Relaxed structures: P-3m1 BaMg2P2(0001) on F-43m InP(111)A

4 cells of BaMg2P2(0001) on 4 of InP(111)A, with [2-1-10] along [10-1]; the film is strained by −4.3% and −4.3% in the plane and +2.4% along its normal. The learned potential PET-MAD placed the film on the substrate, for up to three pairs of terminations. DFT then relaxed up to 6 Å on each side of the interface, with the rest of the substrate held and the rest of the film rigid, and the same atoms of each slab alone.

The interface (12 Ba, 28 In, 24 Mg and 52 P atoms), relaxed in r2SCAN+rVV10:
116
Lattice="8.3241 0 0 4.162 7.2089 0 0 0 60.48" pbc="T T F"
In 2.091 1.187 7.469
P 10.403 6.005 8.547
P 4.055 2.339 8.764
P 8.444 2.329 8.755
P 6.247 6.134 8.768
In 6.249 3.601 9.28
In 10.407 3.769 9.69
In 8.472 7.127 9.695
In 12.339 7.119 9.691
P 6.243 3.603 11.975
P 2.084 3.61 12.22
P 4.159 7.205 12.219
P 8.328 7.207 12.221
In 2.081 1.202 12.988
In 6.243 1.202 12.988
In 4.162 4.806 12.988
In 8.324 4.806 12.988
P 2.081 1.202 15.537
P 6.243 1.202 15.537
P 4.162 4.806 15.537
P 8.324 4.806 15.537
In 4.162 2.403 16.387
In 8.324 2.403 16.387
In 6.243 6.007 16.387
In 10.405 6.007 16.387
P 4.162 2.403 18.935
P 8.324 2.403 18.935
P 6.243 6.007 18.935
P 10.405 6.007 18.935
In 0 0 19.785
In 4.162 0 19.785
In 2.081 3.604 19.785
In 6.243 3.604 19.785
P 0 0 22.334
P 4.162 0 22.334
P 2.081 3.604 22.334
P 6.243 3.604 22.334
In 2.081 1.202 23.183
In 6.243 1.202 23.183
In 4.162 4.806 23.183
In 8.324 4.806 23.183
P 2.072 1.197 25.724
P 6.249 1.199 25.724
P 4.162 4.815 25.724
P 8.327 4.808 25.758
In 4.159 2.403 26.507
In 8.322 2.393 26.598
In 6.232 6.011 26.599
In 10.416 6.015 26.604
P 8.313 2.141 29.134
P 4.152 2.396 29.075
P 6.013 6.125 29.134
P 10.646 6.146 29.141
In 6.364 3.672 29.648
In 10.267 3.682 29.645
In 8.323 7.049 29.645
Mg 8.32 2.197 31.713
Mg 4.156 2.397 31.717
Mg 6.065 6.103 31.713
Mg 10.576 6.103 31.717
P 6.262 3.612 32.403
P 10.378 3.613 32.408
P 8.32 7.178 32.408
P 4.159 7.204 32.865
Ba 8.323 4.803 34.606
Ba 2.114 1.218 34.694
Ba 6.205 1.219 34.692
Ba 4.162 4.76 34.693
P 4.164 2.401 36.835
P 8.326 2.401 36.835
P 6.245 6.005 36.835
P 10.407 6.005 36.835
Mg 2.082 3.603 37.625
Mg 6.244 3.603 37.625
Mg 4.163 7.207 37.625
Mg 8.325 7.207 37.625
Mg 4.163 2.401 39.489
Mg 8.325 2.401 39.489
Mg 6.245 6.006 39.489
Mg 10.406 6.006 39.489
P 2.083 3.603 40.279
P 6.245 3.603 40.279
P 4.164 7.207 40.279
P 8.326 7.207 40.279
Ba 2.083 1.2 42.434
Ba 6.245 1.2 42.434
Ba 4.164 4.804 42.434
Ba 8.326 4.804 42.434
P 4.164 2.401 44.593
P 8.326 2.401 44.593
P 6.245 6.005 44.593
P 10.407 6.005 44.593
Mg 2.082 3.603 45.383
Mg 6.244 3.603 45.383
Mg 4.163 7.207 45.383
Mg 8.325 7.207 45.383
Mg 4.163 2.401 47.247
Mg 8.325 2.401 47.247
Mg 6.245 6.006 47.247
Mg 10.406 6.006 47.247
P 2.083 3.603 48.037
P 6.245 3.603 48.037
P 4.164 7.207 48.037
P 8.326 7.207 48.037
Ba 2.084 1.198 50.177
Ba 6.247 1.198 50.177
Ba 4.166 4.802 50.177
Ba 8.328 4.802 50.177
P 4.16 2.402 52.395
P 8.322 2.402 52.395
P 6.241 6.007 52.395
P 10.403 6.007 52.395
Mg 6.239 3.603 53.043
Mg 10.401 3.603 53.043
Mg 8.32 7.207 53.043
Mg 12.482 7.207 53.043

The strained slab of P-3m1 BaMg2P2(0001) alone (12 Ba, 24 Mg and 24 P atoms), relaxed in r2SCAN+rVV10:
60
Lattice="8.3241 0 0 4.162 7.2089 0 0 0 34.56" pbc="T T F"
Mg 4.151 2.393 6.672
Mg 8.313 2.394 6.672
Mg 6.232 5.998 6.672
Mg 10.394 5.998 6.672
P 6.232 3.595 7.316
P 10.395 3.595 7.315
P 8.313 7.199 7.315
P 12.475 7.199 7.315
Ba 2.076 1.194 9.519
Ba 6.237 1.194 9.52
Ba 4.156 4.798 9.519
Ba 8.319 4.798 9.52
P 4.158 2.396 11.68
P 8.32 2.396 11.68
P 6.239 6 11.68
P 10.401 6 11.68
Mg 6.238 3.598 12.469
Mg 10.4 3.598 12.469
Mg 8.319 7.202 12.469
Mg 12.481 7.202 12.469
Mg 4.157 2.396 14.333
Mg 8.319 2.396 14.333
Mg 6.238 6 14.333
Mg 10.4 6 14.333
P 2.077 3.597 15.123
P 6.239 3.597 15.123
P 4.158 7.202 15.123
P 8.32 7.202 15.123
Ba 2.077 1.194 17.279
Ba 6.239 1.194 17.279
Ba 4.158 4.799 17.279
Ba 8.32 4.799 17.279
P 4.158 2.396 19.438
P 8.32 2.396 19.438
P 6.239 6 19.438
P 10.401 6 19.438
Mg 6.238 3.598 20.227
Mg 10.4 3.598 20.227
Mg 8.319 7.202 20.227
Mg 12.481 7.202 20.227
Mg 4.157 2.396 22.091
Mg 8.319 2.396 22.091
Mg 6.238 6 22.091
Mg 10.4 6 22.091
P 2.077 3.597 22.881
P 6.239 3.597 22.881
P 4.158 7.202 22.881
P 8.32 7.202 22.881
Ba 2.079 1.192 25.021
Ba 6.241 1.192 25.021
Ba 4.16 4.797 25.021
Ba 8.322 4.797 25.021
P 4.154 2.397 27.24
P 8.316 2.397 27.24
P 6.235 6.002 27.24
P 10.397 6.002 27.24
Mg 6.233 3.597 27.887
Mg 10.395 3.597 27.887
Mg 8.314 7.202 27.887
Mg 12.476 7.202 27.887

The interface (12 Ba, 28 In, 24 Mg and 52 P atoms), relaxed in r2SCAN+rVV10:
116
Lattice="8.3241 0 0 4.162 7.2089 0 0 0 60.48" pbc="T T F"
P 4.209 2.432 7.632
P 8.28 2.431 7.629
P 6.242 5.951 7.628
In 0.385 0.223 8.73
In 3.786 0.215 8.722
In 2.081 3.165 8.728
In 6.245 3.604 8.704
P 10.407 3.626 11.239
P 8.344 7.197 11.238
P 12.468 7.197 11.239
P 6.245 3.603 11.266
In 2.082 1.201 12.105
In 6.243 1.217 12.089
In 4.178 4.798 12.089
In 8.311 4.798 12.089
P 2.081 1.202 14.645
P 6.243 1.202 14.645
P 4.162 4.806 14.645
P 8.324 4.806 14.645
In 4.162 2.403 15.495
In 8.324 2.403 15.495
In 6.243 6.007 15.495
In 10.405 6.007 15.495
P 4.162 2.403 18.043
P 8.324 2.403 18.043
P 6.243 6.007 18.043
P 10.405 6.007 18.043
In 0 0 18.893
In 4.162 0 18.893
In 2.081 3.604 18.893
In 6.243 3.604 18.893
P 0 0 21.442
P 4.162 0 21.442
P 2.081 3.604 21.442
P 6.243 3.604 21.442
In 2.081 1.202 22.291
In 6.243 1.202 22.291
In 4.162 4.806 22.291
In 8.324 4.806 22.291
P 2.081 1.202 24.84
P 6.243 1.202 24.84
P 4.162 4.806 24.84
P 8.324 4.806 24.84
In 8.323 2.428 25.636
In 6.265 5.994 25.638
In 4.163 2.404 25.75
In 10.385 5.997 25.662
P 8.316 2.427 28.175
P 6.281 5.969 28.183
P 10.206 5.897 28.251
P 4.191 2.433 28.448
In 12.368 7.116 28.457
In 4.09 0.007 29.299
In 10.352 3.547 29.303
In 6.343 3.648 29.278
P 0.651 0.463 30.81
Mg 4.246 2.487 31.443
Mg 10.892 6.332 31.449
Mg 8.494 2.595 31.808
Mg 6.433 6.143 31.763
P 4.459 0.089 32.006
P 6.328 3.707 32.024
P 2.281 3.881 32.003
P 0.219 0.155 32.963
Ba 8.56 4.994 34.549
Ba 2.398 1.428 34.627
Ba 6.373 1.391 34.661
Ba 4.351 4.886 34.661
P 4.352 2.556 36.743
P 8.514 2.556 36.743
P 6.433 6.16 36.743
P 10.595 6.16 36.743
Mg 0.19 0.153 37.533
Mg 4.352 0.153 37.533
Mg 2.271 3.758 37.533
Mg 6.433 3.758 37.533
Mg 4.352 2.556 39.396
Mg 8.514 2.556 39.396
Mg 6.433 6.161 39.396
Mg 10.595 6.161 39.396
P 0.19 0.153 40.187
P 4.353 0.153 40.187
P 2.271 3.757 40.187
P 6.433 3.757 40.187
Ba 2.272 1.355 42.342
Ba 6.434 1.355 42.342
Ba 4.353 4.959 42.342
Ba 8.515 4.959 42.342
P 4.352 2.556 44.501
P 8.514 2.556 44.501
P 6.433 6.16 44.501
P 10.595 6.16 44.501
Mg 0.19 0.153 45.291
Mg 4.352 0.153 45.291
Mg 2.271 3.758 45.291
Mg 6.433 3.758 45.291
Mg 4.352 2.556 47.154
Mg 8.514 2.556 47.154
Mg 6.433 6.161 47.154
Mg 10.595 6.161 47.154
P 0.19 0.153 47.945
P 4.353 0.153 47.945
P 2.271 3.757 47.945
P 6.433 3.757 47.945
Ba 2.273 1.352 50.085
Ba 6.435 1.352 50.085
Ba 4.354 4.957 50.085
Ba 8.516 4.957 50.085
P 4.348 2.557 52.303
P 8.511 2.557 52.303
P 6.429 6.162 52.303
P 10.591 6.162 52.303
Mg 0.185 0.153 52.95
Mg 4.347 0.153 52.95
Mg 2.266 3.757 52.95
Mg 6.428 3.757 52.95
